Relaxed structures from a DFT study of interstitial Si at the Si core of the Frank partial of vacancy type in SiC (P63mc)

They can include metastable forms and reference structures, such as a clean host or a free molecule. Learned potentials proposed many of the starting structures, and made any amorphous part.

The defect in the dipole's cell (C360Si361, charge -2), relaxed in r2SCAN:
721
Lattice="15.9459 -19.0004 0.0069 16.0182 19.0004 0.1043 0 0 12.3107" pbc="T T T"
Si 21.264 -10.889 0.05
C 15.936 -9.061 0.034
Si 19.47 -8.437 0.049
C 14.193 -6.475 0.045
C 21.249 -9.004 0.057
Si 24.795 -8.056 0.078
C 19.472 -6.555 0.064
C 24.796 -6.19 0.081
Si 15.98 -5.923 0.059
Si 21.227 -5.876 0.072
Si 26.514 -5.289 0.087
C 16.024 -4.056 0.083
C 21.23 -4.022 0.084
C 10.704 -3.7 0.061
Si 17.79 -3.436 0.083
Si 22.967 -3.351 0.103
C 26.494 -3.365 0.096
Si 12.545 -3.331 0.087
C 17.862 -1.566 0.097
C 23.069 -1.496 0.139
Si 16.128 -0.935 0.117
Si 21.306 -0.926 0.104
C 28.252 -0.525 0.125
C 16.118 0.928 0.129
C 21.249 0.904 0.08
Si 19.534 1.537 0.097
C 8.985 2.86 0.117
C 24.715 3.148 0.095
C 14.292 3.404 0.137
C 19.497 3.413 0.096
Si 10.732 3.738 0.143
Si 16.036 4.046 0.116
Si 21.268 3.961 0.086
C 10.687 5.594 0.112
Si 7.116 5.739 0.07
C 16.012 5.919 0.102
Si 12.458 6.361 0.11
Si 17.777 6.555 0.091
C 7.124 7.643 0.073
C 12.467 8.236 0.1
C 17.773 8.448 0.084
Si 10.658 8.663 0.096
Si 15.999 9.056 0.091
C 10.659 10.538 0.089
C 15.984 10.953 0.087
Si 14.185 11.505 0.103
C 14.169 13.419 0.119
Si 28.245 -2.504 0.172
C 12.685 -1.507 0.159
Si 10.975 -0.87 0.216
Si 14.387 1.546 0.168
C 11.037 0.917 0.274
Si 24.333 1.351 0.307
Si 9.218 1.021 0.389
Si 6.351 0.229 1.23
C 7.993 -3.315 1.412
Si 4.455 -2.307 1.438
C 4.493 -0.358 1.363
C 16.786 -16.755 1.491
C 18.619 -14.201 1.53
C 13.237 -14.025 1.514
Si 15.032 -13.482 1.525
C 15.044 -11.559 1.548
C 9.728 -11.064 1.531
Si 13.289 -10.802 1.545
C 7.942 -8.375 1.509
Si 11.514 -8.13 1.543
C 6.161 -5.672 1.489
Si 7.966 -5.22 1.47
C 2.63 -2.907 1.477
Si 0.801 0.316 1.467
Si 27.213 0.464 1.544
C 6.348 2.282 1.484
Si 2.662 2.876 1.483
Si 20.405 -13.521 1.554
C 20.4 -11.592 1.58
Si 18.607 -10.996 1.567
C 18.596 -9.098 1.583
C 13.267 -8.911 1.558
C 23.922 -8.761 1.616
Si 16.829 -8.45 1.578
Si 22.116 -8.314 1.602
C 16.839 -6.564 1.596
C 22.113 -6.452 1.61
C 11.517 -6.25 1.557
Si 18.605 -5.937 1.604
Si 13.337 -5.821 1.586
Si 23.865 -5.729 1.624
C 18.633 -4.069 1.62
C 13.392 -3.975 1.623
C 23.84 -3.92 1.632
Si 15.178 -3.413 1.626
Si 20.385 -3.411 1.624
Si 9.812 -3.007 1.603
Si 25.484 -2.984 1.628
C 20.457 -1.558 1.639
Si 24.206 -1.103 1.621
Si 18.716 -0.938 1.641
C 30.935 -0.323 1.606
C 25.317 0.42 1.585
C 18.679 0.924 1.637
Si 22.234 1.493 1.609
C 27.38 2.516 1.567
Si 29.188 3.022 1.595
Si 8.036 3.302 1.631
C 22.104 3.362 1.629
Si 23.887 3.825 1.638
Si 18.649 4.042 1.638
C 8.028 5.21 1.62
C 23.934 5.677 1.626
C 18.643 5.921 1.629
Si 25.753 6.041 1.629
Si 9.776 6.086 1.645
Si 15.128 6.523 1.641
Si 20.421 6.493 1.621
C 9.795 7.967 1.635
Si 7.98 8.364 1.614
C 15.124 8.407 1.632
C 20.419 8.383 1.617
Si 23.989 8.734 1.621
Si 13.329 8.92 1.639
Si 18.659 9.064 1.621
C 13.318 10.812 1.639
C 18.644 10.966 1.617
Si 11.509 11.279 1.627
Si 22.199 11.416 1.61
Si 16.861 11.616 1.624
C 11.497 13.191 1.627
C 16.846 13.54 1.622
Si 18.638 14.167 1.603
Si 14.991 16.728 1.623
C 29.159 -3.04 1.699
C 15.269 -1.552 1.657
Si 13.545 -0.914 1.693
C 13.56 0.925 1.719
Si 16.954 1.557 1.662
C 11.676 3.316 1.692
C 16.894 3.433 1.654
Si 13.41 3.981 1.674
C 13.371 5.83 1.651
Si 13.237 14.023 1.657
C 9.944 -1.177 1.786
Si 11.824 1.503 1.785
C 8.759 -0.07 2.039
C 7.28 -0.562 2.612
Si 7.176 -2.51 2.908
Si 3.567 0.303 2.939
C 14.047 -16.691 3.033
Si 15.871 -16.099 3.035
Si 8.845 -7.839 3.047
C 8.83 -5.94 3.025
Si 5.309 -4.948 3.023
C 5.343 -3.003 2.985
C 1.731 -0.328 2.991
C 3.587 2.236 3.013
Si 5.402 2.905 3.033
C 15.915 -14.168 3.061
Si 17.711 -13.555 3.072
Si 12.383 -13.284 3.057
C 17.717 -11.635 3.099
C 12.387 -11.363 3.077
Si 15.942 -10.962 3.092
Si 21.263 -10.89 3.127
Si 10.637 -10.547 3.069
C 15.935 -9.066 3.109
C 21.249 -9.005 3.134
C 10.602 -8.656 3.076
Si 14.178 -8.353 3.102
Si 19.472 -8.436 3.126
C 19.477 -6.551 3.14
C 14.193 -6.477 3.122
Si 15.979 -5.923 3.135
Si 21.234 -5.87 3.148
Si 10.658 -5.562 3.095
C 10.704 -3.7 3.138
C 28.091 -0.282 3.125
Si 29.97 0.346 3.131
C 21.262 0.91 3.143
C 24.728 3.106 3.147
Si 26.55 3.32 3.131
C 5.383 4.867 3.085
C 26.611 5.269 3.147
Si 7.116 5.74 3.146
C 7.125 7.644 3.148
C 21.301 10.847 3.15
C 19.527 13.503 3.143
Si 17.73 16.746 3.125
Si 24.798 -8.053 3.159
C 24.8 -6.189 3.163
Si 26.518 -5.273 3.17
C 16.022 -4.056 3.161
C 21.246 -4.012 3.157
Si 17.787 -3.436 3.161
Si 12.545 -3.33 3.165
Si 22.989 -3.324 3.166
C 26.488 -3.346 3.172
Si 28.166 -2.356 3.185
C 17.856 -1.568 3.177
C 12.684 -1.507 3.236
C 23.15 -1.439 3.166
Si 16.124 -0.934 3.196
Si 21.351 -0.907 3.161
C 16.11 0.928 3.205
Si 24.461 1.25 3.178
Si 14.383 1.546 3.245
Si 19.542 1.536 3.172
C 8.986 2.86 3.194
C 14.29 3.405 3.214
C 19.491 3.413 3.174
Si 10.733 3.738 3.221
Si 16.033 4.048 3.193
Si 21.257 3.969 3.165
C 10.688 5.594 3.189
C 21.275 5.846 3.16
C 16.01 5.921 3.18
Si 23.071 6.336 3.16
Si 12.458 6.361 3.189
Si 17.774 6.559 3.168
C 12.467 8.236 3.179
C 23.071 8.216 3.158
C 17.769 8.453 3.162
Si 10.659 8.668 3.173
Si 21.318 8.953 3.156
Si 15.995 9.062 3.169
C 10.662 10.545 3.165
C 15.978 10.963 3.165
Si 14.178 11.525 3.179
Si 19.537 11.581 3.153
C 14.158 13.453 3.193
Si 15.931 14.172 3.165
C 15.914 16.102 3.161
Si 10.975 -0.869 3.294
C 11.038 0.918 3.351
Si 9.219 1.021 3.467
Si 6.352 0.229 4.307
C 4.495 -0.358 4.441
Si 7.966 -5.22 4.547
C 7.994 -3.315 4.489
Si 4.454 -2.307 4.517
Si 0.789 0.323 4.539
C 16.785 -16.75 4.57
C 18.619 -14.2 4.607
C 13.237 -14.02 4.595
Si 15.031 -13.479 4.604
Si 20.405 -13.521 4.631
C 15.044 -11.558 4.627
C 9.728 -11.074 4.599
Si 18.607 -10.995 4.643
Si 13.287 -10.805 4.619
C 13.267 -8.913 4.633
C 7.943 -8.374 4.586
Si 11.515 -8.129 4.618
C 11.518 -6.249 4.633
C 6.162 -5.672 4.566
C 2.626 -2.905 4.558
C 6.349 2.282 4.561
Si 2.662 2.877 4.561
C 20.4 -11.593 4.656
C 18.596 -9.097 4.658
C 23.922 -8.763 4.692
Si 16.829 -8.45 4.652
Si 22.117 -8.313 4.678
C 16.84 -6.563 4.671
C 22.114 -6.449 4.686
Si 18.608 -5.935 4.679
Si 13.337 -5.821 4.662
Si 23.864 -5.719 4.698
C 18.638 -4.066 4.695
C 13.392 -3.974 4.7
C 23.84 -3.906 4.703
Si 15.177 -3.413 4.703
Si 20.393 -3.405 4.694
Si 9.813 -3.007 4.681
Si 25.481 -2.964 4.711
C 29.107 -2.943 4.74
C 15.266 -1.551 4.735
C 20.48 -1.553 4.697
Si 24.221 -1.068 4.703
Si 18.727 -0.936 4.709
C 30.904 -0.305 4.674
C 25.307 0.462 4.703
Si 27.187 0.532 4.667
C 18.668 0.923 4.708
Si 22.225 1.467 4.691
Si 16.949 1.556 4.736
C 27.377 2.539 4.668
Si 29.186 3.035 4.68
Si 8.036 3.303 4.708
C 22.1 3.348 4.692
C 16.89 3.434 4.73
Si 23.885 3.789 4.684
Si 18.643 4.044 4.711
C 8.028 5.211 4.696
C 23.933 5.655 4.687
C 13.372 5.83 4.729
C 18.639 5.925 4.706
Si 25.751 6.022 4.684
Si 9.776 6.087 4.721
Si 15.128 6.524 4.719
Si 20.416 6.5 4.696
C 9.795 7.967 4.711
Si 7.98 8.364 4.69
C 15.123 8.41 4.71
C 20.414 8.389 4.694
Si 23.99 8.734 4.694
Si 13.328 8.925 4.716
Si 18.655 9.068 4.699
C 13.316 10.822 4.713
C 18.64 10.97 4.694
Si 11.507 11.288 4.704
Si 22.2 11.416 4.687
Si 16.857 11.623 4.702
C 11.493 13.202 4.705
C 16.841 13.547 4.703
Si 13.213 14.078 4.717
Si 18.636 14.169 4.682
Si 14.966 16.753 4.696
Si 13.544 -0.914 4.771
C 13.56 0.926 4.798
C 11.677 3.316 4.77
Si 13.411 3.981 4.752
C 9.945 -1.177 4.864
Si 11.824 1.503 4.864
C 8.76 -0.07 5.116
C 7.281 -0.562 5.689
Si 7.177 -2.51 5.985
Si 3.565 0.305 6.014
C 14.048 -16.673 6.117
Si 15.875 -16.089 6.116
C 15.918 -14.16 6.14
Si 17.715 -13.55 6.149
Si 12.379 -13.268 6.132
Si 10.634 -10.543 6.138
C 10.601 -8.653 6.149
Si 8.845 -7.838 6.124
C 8.83 -5.94 6.103
Si 5.31 -4.948 6.1
C 5.344 -3.003 6.062
C 1.724 -0.323 6.064
C 3.59 2.238 6.089
Si 5.404 2.906 6.109
C 17.719 -11.631 6.176
C 12.385 -11.354 6.155
Si 15.945 -10.956 6.168
Si 21.263 -10.89 6.203
C 15.936 -9.062 6.184
C 21.249 -9.005 6.209
Si 14.179 -8.351 6.176
Si 19.472 -8.434 6.201
Si 24.797 -8.056 6.234
C 19.476 -6.55 6.216
C 14.193 -6.475 6.198
C 24.797 -6.191 6.236
Si 15.98 -5.922 6.211
Si 21.232 -5.869 6.224
Si 10.658 -5.562 6.172
C 16.024 -4.055 6.237
C 21.243 -4.01 6.232
C 10.704 -3.7 6.216
Si 17.79 -3.435 6.235
Si 12.545 -3.33 6.243
Si 22.984 -3.32 6.238
C 17.858 -1.567 6.246
C 23.148 -1.435 6.24
Si 21.346 -0.903 6.23
C 28.089 -0.25 6.215
Si 29.965 0.365 6.217
C 21.211 0.914 6.201
Si 24.384 1.268 6.215
Si 19.518 1.541 6.239
C 24.705 3.112 6.223
C 19.484 3.417 6.246
Si 26.53 3.371 6.19
Si 21.251 3.973 6.224
C 5.384 4.868 6.161
C 26.598 5.297 6.216
Si 7.117 5.739 6.223
C 21.274 5.848 6.23
Si 23.071 6.335 6.223
Si 17.774 6.56 6.247
C 7.124 7.643 6.224
C 23.072 8.216 6.23
C 17.768 8.455 6.24
Si 10.658 8.666 6.248
Si 21.318 8.953 6.231
Si 15.992 9.065 6.246
C 10.661 10.543 6.239
C 21.301 10.847 6.227
C 15.972 10.969 6.242
Si 14.171 11.537 6.249
Si 19.537 11.581 6.23
C 19.528 13.503 6.219
Si 15.921 14.185 6.241
C 15.888 16.117 6.24
Si 17.718 16.751 6.202
Si 26.513 -5.272 6.251
C 26.479 -3.344 6.258
Si 28.138 -2.321 6.281
C 12.684 -1.507 6.315
Si 16.126 -0.934 6.27
C 16.114 0.929 6.287
Si 14.385 1.546 6.325
C 8.986 2.86 6.271
C 14.291 3.404 6.293
Si 10.732 3.738 6.299
Si 16.034 4.047 6.272
C 10.687 5.594 6.266
C 16.011 5.921 6.258
Si 12.458 6.361 6.265
C 12.466 8.236 6.255
C 14.141 13.482 6.256
Si 10.975 -0.869 6.372
C 11.037 0.918 6.429
Si 9.219 1.021 6.545
Si 6.352 0.23 7.384
C 4.493 -0.358 7.516
C 16.796 -16.738 7.647
C 6.162 -5.672 7.644
Si 7.966 -5.22 7.625
C 7.994 -3.315 7.567
C 2.627 -2.906 7.629
Si 4.454 -2.307 7.591
Si 0.796 0.332 7.614
C 6.349 2.283 7.639
Si 2.669 2.883 7.637
C 18.625 -14.193 7.684
C 13.243 -13.986 7.672
Si 15.042 -13.459 7.681
Si 20.409 -13.518 7.708
C 20.403 -11.59 7.734
C 15.049 -11.543 7.704
C 9.724 -11.05 7.672
Si 18.611 -10.99 7.719
Si 13.291 -10.794 7.694
C 18.597 -9.093 7.734
C 13.268 -8.905 7.709
C 7.941 -8.372 7.663
Si 16.83 -8.447 7.729
Si 11.513 -8.129 7.696
C 16.839 -6.562 7.748
C 11.517 -6.25 7.711
Si 13.337 -5.821 7.739
C 25.281 0.45 7.733
Si 27.205 0.64 7.705
Si 22.192 1.485 7.679
C 27.366 2.642 7.714
Si 23.861 3.814 7.738
Si 25.739 6.063 7.747
C 23.919 -8.768 7.767
Si 22.113 -8.316 7.754
C 22.108 -6.454 7.762
Si 18.607 -5.936 7.757
Si 23.857 -5.733 7.77
C 18.636 -4.068 7.772
C 13.393 -3.975 7.777
C 23.827 -3.926 7.771
Si 15.179 -3.413 7.78
Si 20.388 -3.41 7.769
Si 9.813 -3.007 7.758
Si 25.463 -2.992 7.796
C 15.269 -1.552 7.812
C 20.459 -1.554 7.761
Si 24.199 -1.079 7.787
Si 13.546 -0.914 7.849
Si 18.716 -0.937 7.781
C 30.912 -0.281 7.754
C 18.677 0.924 7.793
Si 16.953 1.557 7.82
Si 29.196 3.083 7.753
Si 8.036 3.303 7.786
C 11.677 3.316 7.848
C 16.895 3.433 7.81
C 22.083 3.361 7.757
Si 13.411 3.981 7.83
Si 18.649 4.044 7.79
C 8.028 5.211 7.774
C 23.927 5.674 7.757
C 13.372 5.83 7.806
C 18.643 5.923 7.785
Si 9.776 6.086 7.799
Si 15.129 6.523 7.797
Si 20.422 6.493 7.775
C 9.794 7.966 7.788
Si 7.979 8.361 7.766
C 15.124 8.408 7.787
C 20.419 8.384 7.773
Si 23.986 8.738 7.769
Si 13.329 8.921 7.79
Si 18.658 9.065 7.777
C 13.317 10.815 7.784
C 18.642 10.967 7.771
Si 11.507 11.275 7.779
Si 22.199 11.417 7.764
Si 16.858 11.62 7.776
C 11.485 13.182 7.783
C 16.842 13.543 7.771
Si 13.204 14.056 7.799
Si 18.636 14.168 7.755
Si 14.95 16.77 7.793
C 29.072 -2.934 7.851
C 9.944 -1.177 7.942
C 13.56 0.925 7.877
Si 11.824 1.503 7.942
C 8.76 -0.07 8.194
C 7.28 -0.562 8.767
C 5.343 -3.003 9.138
Si 7.176 -2.51 9.062
C 1.728 -0.326 9.138
Si 3.567 0.305 9.091
C 14.101 -16.582 9.192
Si 15.905 -16.043 9.191
C 15.941 -14.127 9.216
Si 17.728 -13.535 9.226
Si 12.397 -13.235 9.212
C 12.395 -11.332 9.234
Si 15.951 -10.948 9.246
Si 10.634 -10.542 9.22
C 10.6 -8.653 9.23
Si 8.844 -7.838 9.202
C 8.829 -5.94 9.181
Si 5.309 -4.948 9.177
C 3.591 2.238 9.168
Si 5.404 2.906 9.188
Si 26.519 3.521 9.234
C 5.384 4.868 9.24
C 17.727 -11.621 9.253
Si 21.264 -10.889 9.283
C 15.937 -9.057 9.262
C 21.249 -9.003 9.29
Si 19.47 -8.436 9.281
Si 14.179 -8.349 9.256
Si 24.785 -8.071 9.316
C 19.472 -6.554 9.296
C 14.193 -6.474 9.276
C 24.773 -6.216 9.319
Si 15.98 -5.922 9.29
Si 21.228 -5.877 9.303
Si 10.658 -5.562 9.25
Si 26.477 -5.351 9.333
C 16.024 -4.056 9.315
C 21.233 -4.023 9.31
C 10.704 -3.7 9.293
C 26.403 -3.484 9.34
Si 17.79 -3.437 9.314
Si 22.972 -3.35 9.305
Si 12.545 -3.331 9.32
C 17.86 -1.567 9.327
C 23.075 -1.498 9.268
Si 16.127 -0.935 9.349
Si 21.321 -0.926 9.288
C 28.19 0.246 9.263
Si 30.024 0.486 9.282
C 21.29 0.91 9.277
Si 24.844 1.359 9.321
Si 19.551 1.541 9.314
C 8.985 2.86 9.349
C 24.693 3.198 9.272
C 19.497 3.414 9.328
Si 16.036 4.047 9.35
Si 21.265 3.962 9.309
C 26.602 5.385 9.283
C 10.687 5.594 9.344
Si 7.117 5.739 9.302
C 21.281 5.838 9.317
C 16.012 5.92 9.335
Si 23.076 6.333 9.306
Si 12.458 6.361 9.343
Si 17.777 6.557 9.325
C 7.125 7.643 9.304
C 12.467 8.235 9.332
C 23.076 8.214 9.311
C 17.772 8.451 9.318
Si 10.658 8.663 9.327
Si 21.321 8.951 9.31
Si 15.996 9.059 9.324
C 10.657 10.539 9.319
C 21.302 10.846 9.305
C 15.979 10.959 9.317
Si 14.179 11.516 9.319
Si 19.537 11.58 9.307
C 14.156 13.443 9.319
C 19.526 13.502 9.295
Si 15.928 14.168 9.309
C 15.909 16.1 9.298
Si 17.728 16.747 9.272
C 12.685 -1.507 9.392
Si 10.976 -0.87 9.449
C 16.113 0.927 9.365
Si 14.385 1.546 9.403
C 14.292 3.404 9.371
Si 10.732 3.738 9.376
Si 28.081 -2.656 9.485
C 11.037 0.918 9.507
Si 9.218 1.021 9.623
Si 26.912 1.234 10.248
Si 6.352 0.229 10.462
C 7.994 -3.315 10.645
C 4.493 -0.358 10.594
C 16.795 -16.746 10.722
C 7.941 -8.374 10.742
C 6.161 -5.672 10.721
Si 7.966 -5.22 10.703
C 2.628 -2.907 10.706
Si 4.454 -2.307 10.669
Si 0.798 0.321 10.688
C 6.348 2.283 10.717
Si 2.668 2.88 10.717
C 18.624 -14.195 10.762
C 13.265 -13.958 10.753
Si 20.408 -13.519 10.788
Si 15.054 -13.444 10.76
C 20.402 -11.591 10.813
C 15.057 -11.534 10.783
C 9.726 -11.059 10.761
Si 18.61 -10.991 10.801
Si 13.295 -10.791 10.778
C 18.596 -9.095 10.816
C 13.269 -8.903 10.791
Si 16.829 -8.448 10.81
Si 22.117 -8.31 10.835
Si 11.513 -8.129 10.775
C 16.838 -6.562 10.828
C 22.114 -6.443 10.844
C 11.517 -6.25 10.789
Si 18.605 -5.937 10.836
Si 13.337 -5.821 10.818
Si 9.812 -3.008 10.836
Si 27.414 -0.782 10.753
C 30.916 -0.314 10.806
Si 22.133 1.442 10.836
C 27.384 2.879 10.829
Si 29.232 3.12 10.839
Si 23.886 3.804 10.848
Si 7.979 8.359 10.848
C 18.643 10.966 10.849
Si 22.199 11.417 10.842
C 16.842 13.539 10.849
Si 18.636 14.167 10.833
Si 14.983 16.715 10.837
C 23.918 -8.77 10.852
Si 23.865 -5.701 10.857
C 18.635 -4.068 10.851
C 13.393 -3.975 10.855
C 23.842 -3.873 10.867
Si 15.179 -3.414 10.859
Si 20.389 -3.412 10.851
C 29.19 -3.124 10.934
Si 25.495 -2.874 10.869
C 15.269 -1.552 10.891
C 20.47 -1.554 10.851
Si 23.928 -1.055 10.858
Si 13.546 -0.914 10.927
Si 18.721 -0.938 10.864
C 23.916 0.773 10.864
C 18.689 0.924 10.863
Si 16.959 1.556 10.892
Si 8.036 3.303 10.864
C 11.677 3.316 10.925
C 22.113 3.313 10.852
C 16.897 3.432 10.887
Si 13.411 3.981 10.908
Si 18.651 4.041 10.87
C 8.028 5.211 10.853
C 23.931 5.661 10.851
C 13.372 5.83 10.884
C 18.645 5.921 10.862
Si 9.776 6.086 10.877
Si 25.745 6.051 10.855
Si 15.13 6.521 10.874
Si 20.423 6.493 10.854
C 9.794 7.966 10.867
C 15.126 8.405 10.865
C 20.42 8.383 10.851
Si 23.988 8.736 10.852
Si 13.332 8.918 10.869
Si 18.659 9.064 10.855
C 13.323 10.81 10.865
Si 11.51 11.264 10.864
Si 16.859 11.614 10.855
C 11.497 13.162 10.862
Si 13.252 13.975 10.888
C 9.944 -1.177 11.019
C 13.56 0.925 10.954
Si 11.824 1.503 11.019
C 8.759 -0.07 11.272
C 7.28 -0.562 11.845
Si 7.176 -2.51 12.14
C 5.343 -3.004 12.217
C 1.727 -0.328 12.218
Si 3.566 0.303 12.169
C 3.59 2.237 12.246
C 14.04 -16.702 12.258
Si 15.873 -16.102 12.265
C 15.918 -14.165 12.293
Si 17.715 -13.554 12.306
Si 12.388 -13.256 12.297
C 17.72 -11.633 12.332
C 12.39 -11.346 12.312
Si 15.948 -10.953 12.329
Si 10.635 -10.544 12.304
C 10.601 -8.654 12.309
Si 14.179 -8.35 12.337
Si 8.844 -7.839 12.281
C 8.829 -5.94 12.259
Si 10.658 -5.563 12.328
Si 5.309 -4.948 12.255
Si 5.403 2.905 12.266
C 5.384 4.867 12.319
Si 30.007 0.295 12.367
Si 26.535 3.421 12.405
C 26.601 5.325 12.404
C 21.281 5.837 12.389
Si 23.076 6.333 12.393
C 23.075 8.214 12.391
Si 21.32 8.952 12.389
C 21.302 10.846 12.383
Si 19.537 11.579 12.385
C 19.526 13.502 12.374
Si 15.932 14.162 12.394
C 15.914 16.099 12.384
Si 17.73 16.745 12.353
